Relaxed structures from a DFT study of these cases, among others:
- the reaction Sc(CH3)* + F* + CH4(g) → Sc(CH3)2* + HF(g) at a top Sc atom (originally bonded to 6 F) on ScF3(100) at its sixfold site
- the reaction Sc(CH3)2* + F* → Sc vacancy + ScF(CH3)2(g) at a top Sc atom (originally bonded to 6 F) on ScF3(100) at its sixfold site
- the reaction Sc* + 3 F* → Sc vacancy + ScF3(g) at a top Sc atom (originally bonded to 6 F) on ScF3(100) at its sixfold site
- the reaction Sc* + 3 F* + 2 CH4(g) → Sc vacancy + ScF(CH3)2(g) + 2 HF(g) at a top Sc atom (originally bonded to 6 F) on ScF3(100) at its sixfold site
- the etch reaction ScF3(s) + 2 CH4(g) → ScF(CH3)2(g) + 2 HF(g) of bulk ScF3 (Pm-3m)
- the reaction Sc(CH3)* + F* + Al(CH3)3(g) → Sc(CH3)2* + AlF(CH3)2(g) at a top Sc atom (originally bonded to 6 F) on ScF3(100) at its sixfold site
- the reaction Sc* + 3 F* + 2 Al(CH3)3(g) → Sc vacancy + ScF(CH3)2(g) + 2 AlF(CH3)2(g) at a top Sc atom (originally bonded to 6 F) on ScF3(100) at its sixfold site
- a top Sc atom (originally bonded to 6 F) carrying 1 CH3 (the surface has 1 F fewer) on ScF3(100) at its sixfold site

They can include metastable forms and reference structures, such as a clean host or a free molecule. Learned potentials proposed many of the starting structures, and made any amorphous part.

A slab (C2F88H6Sc30), relaxed in r2SCAN+rVV10 with the first 35 atoms held:
126
Lattice="12.7155 0 0 0 12.7155 0 0 0 32.5" pbc="T T F"
F 8.837 1.39 6.002
F 1.21 3.934 6.002
F 6.298 6.477 6
F 11.379 9.02 6.001
F 3.749 11.561 6.002
Sc 8.912 1.263 7.825
Sc 1.282 3.806 7.824
Sc 6.368 6.349 7.822
Sc 11.455 8.892 7.823
Sc 3.825 11.435 7.824
F 10.866 0.598 7.906
F 0.639 1.844 7.917
F 3.237 3.141 7.907
F 5.725 4.387 7.915
F 8.323 5.684 7.906
F 10.812 6.931 7.918
F 0.694 8.227 7.903
F 3.183 9.474 7.919
F 5.78 10.771 7.904
F 8.268 12.017 7.918
F 4.487 0.663 8.087
F 6.963 1.904 8.101
F 9.573 3.205 8.089
F 12.049 4.447 8.099
F 1.943 5.748 8.091
F 4.419 6.989 8.096
F 7.029 8.292 8.088
F 9.506 9.533 8.1
F 12.117 10.835 8.087
F 1.877 12.076 8.102
Sc 0.005 0.001 8.293
Sc 5.091 2.544 8.293
Sc 10.177 5.087 8.293
Sc 2.548 7.63 8.292
Sc 7.634 10.173 8.293
F 8.992 1.144 9.971
F 1.335 3.665 9.974
F 6.402 6.235 9.974
F 11.515 8.797 9.967
F 3.869 11.286 9.973
F 12.648 0.125 10.219
F 5.021 2.733 10.199
F 10.107 5.194 10.205
F 2.511 7.814 10.21
F 7.558 10.308 10.209
F 4.47 0.637 11.891
Sc 8.912 1.254 11.922
F 7.004 1.905 11.94
Sc 1.288 3.809 11.931
F 1.928 5.729 11.887
Sc 6.365 6.344 11.928
Sc 11.448 8.89 11.918
Sc 3.815 11.437 11.923
F 9.553 3.167 12.026
F 12.078 4.436 12.012
F 4.456 6.999 12.042
F 7.005 8.26 11.984
F 9.531 9.53 12.013
F 12.079 10.802 12.046
F 1.9 12.063 12.003
F 10.82 6.985 12.146
F 10.808 0.625 12.223
Sc 5.102 2.524 12.247
F 3.186 3.157 12.215
F 5.724 4.451 12.23
F 8.262 5.705 12.152
F 0.637 8.262 12.193
F 5.709 10.793 12.198
F 8.269 12.073 12.198
F 0.65 1.91 12.254
Sc 10.178 5.074 12.262
Sc 2.546 7.613 12.272
F 3.184 9.54 12.296
Sc 7.626 10.16 12.271
Sc 0.007 12.706 12.307
F 8.814 1.377 13.992
F 1.259 4.081 13.961
F 6.379 6.507 13.999
F 11.36 8.931 13.982
F 3.795 11.777 13.965
F 5.269 2.345 14.19
F 10.145 5.054 14.218
F 2.531 7.316 14.221
F 7.613 10.052 14.23
F 0.063 12.599 14.262
H 0.686 1.797 15.545
F 3.221 9.598 15.606
F 3.286 3.422 15.819
Sc 8.899 1.262 15.904
Sc 1.412 4.149 15.902
Sc 6.393 6.382 15.915
Sc 11.414 8.833 15.894
Sc 3.805 11.483 15.862
F 12.201 4.707 16.037
F 5.829 4.496 16.093
F 0.585 8.199 16.073
F 8.239 12.118 16.06
F 4.376 0.638 16.245
F 10.745 0.555 16.229
F 9.631 3.084 16.174
F 8.249 5.73 16.23
F 4.531 7.009 16.248
F 9.574 9.532 16.2
F 5.641 10.822 16.216
Sc 5.096 2.579 16.307
F 10.736 7.039 16.283
Sc 2.601 7.774 16.321
F 7.005 8.222 16.329
F 12.076 10.637 16.298
F 7.075 1.908 16.356
Sc 10.208 5.056 16.361
Sc 7.624 10.181 16.377
F 1.946 11.946 16.4
Sc 12.672 12.553 16.548
C 0.768 2.132 16.588
F 2.023 5.852 16.715
H 12.531 2.222 17.11
H 1.56 1.643 17.154
F 2.679 8.449 18.028
F 4.834 2.714 18.117
F 10.287 4.917 18.187
F 7.703 10.34 18.198
C 12.483 12.37 18.693
H 0.431 11.568 19.04
H 11.461 12.075 18.958
H 0.01 0.55 19.272

A slab (C2F88H6Sc30), relaxed in r2SCAN+rVV10 with the first 35 atoms held:
126
Lattice="12.7155 0 0 0 12.7155 0 0 0 32.5" pbc="T T F"
F 8.837 1.39 6.002
F 1.21 3.934 6.002
F 6.298 6.477 6
F 11.379 9.02 6.001
F 3.749 11.561 6.002
Sc 8.912 1.263 7.825
Sc 1.282 3.806 7.824
Sc 6.368 6.349 7.822
Sc 11.455 8.892 7.823
Sc 3.825 11.435 7.824
F 10.866 0.598 7.906
F 0.639 1.844 7.917
F 3.237 3.141 7.907
F 5.725 4.387 7.915
F 8.323 5.684 7.906
F 10.812 6.931 7.918
F 0.694 8.227 7.903
F 3.183 9.474 7.919
F 5.78 10.771 7.904
F 8.268 12.017 7.918
F 4.487 0.663 8.087
F 6.963 1.904 8.101
F 9.573 3.205 8.089
F 12.049 4.447 8.099
F 1.943 5.748 8.091
F 4.419 6.989 8.096
F 7.029 8.292 8.088
F 9.506 9.533 8.1
F 12.117 10.835 8.087
F 1.877 12.076 8.102
Sc 0.005 0.001 8.293
Sc 5.091 2.544 8.293
Sc 10.177 5.087 8.293
Sc 2.548 7.63 8.292
Sc 7.634 10.173 8.293
F 8.994 1.137 9.971
F 1.338 3.657 9.972
F 6.41 6.232 9.972
F 11.513 8.788 9.969
F 3.87 11.286 9.974
F 12.646 0.135 10.218
F 5.013 2.731 10.198
F 10.106 5.211 10.204
F 2.507 7.818 10.208
F 7.56 10.311 10.209
F 4.473 0.634 11.896
Sc 8.911 1.255 11.921
F 7.004 1.904 11.929
Sc 1.289 3.807 11.928
F 1.936 5.725 11.874
Sc 6.368 6.342 11.926
Sc 11.45 8.89 11.92
Sc 3.814 11.434 11.925
F 9.558 3.166 12.009
F 12.079 4.435 11.995
F 4.459 6.999 12.031
F 7.011 8.258 11.981
F 9.532 9.528 12.015
F 12.085 10.802 12.025
F 1.899 12.064 11.997
F 10.807 0.625 12.23
Sc 5.103 2.523 12.246
F 3.186 3.154 12.225
F 5.721 4.451 12.224
F 8.265 5.703 12.161
F 10.818 6.987 12.173
F 0.637 8.258 12.196
F 5.709 10.792 12.202
F 8.267 12.073 12.206
F 0.648 1.91 12.264
Sc 10.182 5.072 12.261
Sc 2.548 7.61 12.268
F 3.179 9.538 12.295
Sc 7.626 10.159 12.271
Sc 0.006 12.705 12.306
F 8.803 1.397 13.989
F 1.249 4.101 13.954
F 6.369 6.503 13.996
F 11.375 8.973 13.985
F 3.782 11.776 13.965
F 5.279 2.346 14.187
F 10.165 5.016 14.217
F 2.538 7.297 14.215
F 7.618 10.047 14.229
F 0.064 12.575 14.261
H 0.971 1.697 15.53
F 3.213 9.592 15.582
F 3.297 3.427 15.803
Sc 8.9 1.255 15.9
Sc 1.421 4.148 15.892
Sc 6.399 6.374 15.911
Sc 11.421 8.831 15.896
Sc 3.802 11.473 15.863
F 5.828 4.493 16.11
F 12.212 4.711 16.066
F 0.587 8.173 16.058
F 8.219 12.118 16.059
F 10.74 0.514 16.175
F 4.382 0.629 16.229
F 9.661 3.064 16.201
F 8.253 5.71 16.202
F 4.542 7.014 16.243
F 10.727 7.036 16.249
F 9.584 9.546 16.199
F 5.635 10.803 16.213
Sc 5.097 2.572 16.306
Sc 2.608 7.768 16.312
F 7.026 8.209 16.327
F 7.08 1.914 16.357
Sc 10.213 5.048 16.362
Sc 7.623 10.174 16.375
F 12.113 10.608 16.367
F 1.949 11.929 16.431
C 0.807 2.109 16.534
Sc 12.673 12.547 16.54
F 2.042 5.844 16.716
H 12.476 2.199 16.827
H 1.463 1.693 17.299
F 2.709 8.469 18.007
F 4.823 2.69 18.114
F 10.264 4.953 18.19
F 7.668 10.319 18.198
C 12.396 12.562 18.685
H 11.604 11.858 18.965
H 12.12 0.824 19.095
H 0.592 12.241 19.204

A slab (C2F88H6Sc30), relaxed in r2SCAN+rVV10 with the first 35 atoms held:
126
Lattice="12.7155 0 0 0 12.7155 0 0 0 32.5" pbc="T T F"
F 8.837 1.39 6.002
F 1.21 3.934 6.002
F 6.298 6.477 6
F 11.379 9.02 6.001
F 3.749 11.561 6.002
Sc 8.912 1.263 7.825
Sc 1.282 3.806 7.824
Sc 6.368 6.349 7.822
Sc 11.455 8.892 7.823
Sc 3.825 11.435 7.824
F 10.866 0.598 7.906
F 0.639 1.844 7.917
F 3.237 3.141 7.907
F 5.725 4.387 7.915
F 8.323 5.684 7.906
F 10.812 6.931 7.918
F 0.694 8.227 7.903
F 3.183 9.474 7.919
F 5.78 10.771 7.904
F 8.268 12.017 7.918
F 4.487 0.663 8.087
F 6.963 1.904 8.101
F 9.573 3.205 8.089
F 12.049 4.447 8.099
F 1.943 5.748 8.091
F 4.419 6.989 8.096
F 7.029 8.292 8.088
F 9.506 9.533 8.1
F 12.117 10.835 8.087
F 1.877 12.076 8.102
Sc 0.005 0.001 8.293
Sc 5.091 2.544 8.293
Sc 10.177 5.087 8.293
Sc 2.548 7.63 8.292
Sc 7.634 10.173 8.293
F 9.017 1.14 9.972
F 1.353 3.676 9.972
F 6.445 6.265 9.973
F 11.511 8.779 9.972
F 3.929 11.317 9.977
F 12.578 0.161 10.205
F 4.973 2.671 10.2
F 10.109 5.223 10.209
F 2.477 7.774 10.205
F 7.531 10.293 10.216
F 1.89 12.067 11.83
Sc 8.921 1.261 11.924
F 6.998 1.891 11.895
Sc 1.296 3.8 11.924
Sc 6.376 6.35 11.928
Sc 11.447 8.894 11.924
Sc 3.804 11.439 11.933
F 4.464 0.634 12.04
F 9.557 3.176 11.998
F 12.093 4.438 11.99
F 1.92 5.718 11.956
F 4.457 6.983 12.001
F 9.523 9.517 12.003
F 12.068 10.813 12.002
F 5.752 4.448 12.132
F 6.991 8.272 12.051
F 0.658 1.904 12.21
F 3.195 3.174 12.229
F 8.283 5.728 12.208
F 10.833 6.988 12.208
F 0.638 8.269 12.2
F 3.2 9.525 12.208
F 8.291 12.074 12.184
F 10.817 0.637 12.294
Sc 5.116 2.535 12.254
Sc 10.194 5.073 12.27
Sc 2.551 7.614 12.261
Sc 7.626 10.173 12.287
F 5.708 10.821 12.28
Sc 0.021 12.703 12.266
F 8.69 1.438 13.969
F 1.224 3.97 13.992
F 6.3 6.417 14.001
F 11.381 9.034 13.99
F 3.521 11.62 13.968
F 5.28 2.526 14.201
F 10.266 4.937 14.226
F 2.58 7.412 14.208
F 7.704 10.099 14.249
F 0.312 12.524 14.197
F 10.863 0.613 15.579
Sc 8.988 1.245 15.86
Sc 1.339 3.815 15.9
Sc 6.401 6.342 15.918
Sc 11.462 8.886 15.899
F 3.216 9.53 15.901
Sc 3.816 11.439 15.881
F 4.503 0.592 16.032
F 3.216 3.191 16.048
F 8.276 5.69 16.103
F 10.869 7.001 16.098
F 0.615 8.244 16.111
F 0.763 1.911 16.155
F 5.807 4.475 16.24
F 5.694 10.804 16.199
F 8.393 12.096 16.193
Sc 12.702 0.003 16.338
F 7.132 1.865 16.3
Sc 5.167 2.506 16.34
F 9.646 3.061 16.309
F 12.189 4.389 16.283
F 4.538 6.949 16.264
Sc 2.584 7.625 16.337
F 7.034 8.191 16.271
F 9.618 9.492 16.296
F 12.128 10.737 16.267
Sc 10.229 5.048 16.369
F 1.946 5.649 16.351
Sc 7.652 10.165 16.403
C 2.152 11.978 17.341
H 1.339 11.301 17.644
H 1.914 0.293 17.651
F 2.559 7.901 18.149
H 2.904 11.723 18.112
C 11.684 0.402 18.229
F 4.955 2.447 18.16
F 10.172 5.185 18.192
F 7.629 10.224 18.229
H 11.363 1.452 18.263
H 10.782 12.491 18.291
H 12.256 0.217 19.143

A slab (C2F88H6Sc30), relaxed in r2SCAN+rVV10 with the first 35 atoms held:
126
Lattice="12.7155 0 0 0 12.7155 0 0 0 32.5" pbc="T T F"
F 8.837 1.39 6.002
F 1.21 3.934 6.002
F 6.298 6.477 6
F 11.379 9.02 6.001
F 3.749 11.561 6.002
Sc 8.912 1.263 7.825
Sc 1.282 3.806 7.824
Sc 6.368 6.349 7.822
Sc 11.455 8.892 7.823
Sc 3.825 11.435 7.824
F 10.866 0.598 7.906
F 0.639 1.844 7.917
F 3.237 3.141 7.907
F 5.725 4.387 7.915
F 8.323 5.684 7.906
F 10.812 6.931 7.918
F 0.694 8.227 7.903
F 3.183 9.474 7.919
F 5.78 10.771 7.904
F 8.268 12.017 7.918
F 4.487 0.663 8.087
F 6.963 1.904 8.101
F 9.573 3.205 8.089
F 12.049 4.447 8.099
F 1.943 5.748 8.091
F 4.419 6.989 8.096
F 7.029 8.292 8.088
F 9.506 9.533 8.1
F 12.117 10.835 8.087
F 1.877 12.076 8.102
Sc 0.005 0.001 8.293
Sc 5.091 2.544 8.293
Sc 10.177 5.087 8.293
Sc 2.548 7.63 8.292
Sc 7.634 10.173 8.293
F 8.97 1.094 9.972
F 1.342 3.654 9.979
F 6.439 6.234 9.984
F 11.506 8.796 9.975
F 3.865 11.301 9.974
F 12.659 0.175 10.212
F 5.012 2.718 10.204
F 10.059 5.251 10.193
F 2.51 7.792 10.208
F 7.574 10.334 10.208
F 9.49 3.202 11.806
F 4.413 0.653 11.942
Sc 8.915 1.277 11.919
Sc 1.28 3.792 11.935
F 1.887 5.721 11.916
Sc 6.37 6.356 11.936
Sc 11.449 8.892 11.949
F 12.033 10.831 11.918
Sc 3.81 11.431 11.926
F 6.984 1.857 11.962
F 12.056 4.39 11.972
F 4.446 6.949 12.013
F 6.957 8.287 11.993
F 9.506 9.479 12.032
F 1.883 12.023 12.009
F 10.881 6.949 12.09
F 10.82 0.69 12.228
F 3.195 3.203 12.248
F 5.778 4.441 12.222
Sc 10.175 5.069 12.214
F 0.658 8.289 12.191
F 5.724 10.85 12.174
F 0.691 1.881 12.279
Sc 5.1 2.529 12.252
F 8.286 5.774 12.251
Sc 2.545 7.603 12.267
F 3.226 9.516 12.276
Sc 7.631 10.18 12.264
F 8.318 12.084 12.257
Sc 12.709 12.688 12.288
F 8.88 1.568 14.002
F 1.166 4.047 13.974
F 6.316 6.523 14.017
F 11.441 9.115 13.971
F 3.767 11.694 13.982
F 10.066 4.473 14.123
F 5.275 2.365 14.197
F 2.569 7.311 14.214
F 7.568 10.093 14.222
F 0.005 12.48 14.241
F 10.569 6.834 14.744
H 0.801 1.567 15.536
F 3.224 9.533 15.738
F 3.257 3.361 15.816
Sc 11.261 8.465 15.839
Sc 8.941 1.384 15.913
Sc 1.364 4.015 15.907
Sc 6.335 6.419 15.93
Sc 3.777 11.443 15.884
Sc 10.221 5.265 15.972
F 0.486 7.939 15.963
F 8.268 12.208 16.021
F 5.825 4.509 16.127
F 12.131 4.666 16.116
F 9.464 9.31 16.111
F 10.736 0.55 16.158
F 4.331 0.622 16.237
F 8.261 5.788 16.201
F 5.64 10.852 16.232
F 7.087 1.956 16.347
Sc 5.087 2.566 16.304
F 4.473 6.965 16.305
Sc 2.504 7.682 16.323
F 6.912 8.267 16.346
Sc 7.637 10.231 16.34
F 11.957 10.339 16.332
F 9.633 3.253 16.433
F 1.881 11.819 16.392
Sc 12.561 12.267 16.474
C 0.745 1.977 16.554
F 1.999 5.724 16.69
H 12.447 2.023 16.948
F 10.763 6.872 17.125
H 1.459 1.514 17.235
F 4.856 2.69 18.119
F 2.471 8.289 18.055
F 7.763 10.41 18.159
C 12.287 12.284 18.62
H 11.328 11.801 18.85
H 12.29 0.546 19.111
H 0.353 11.677 19.095
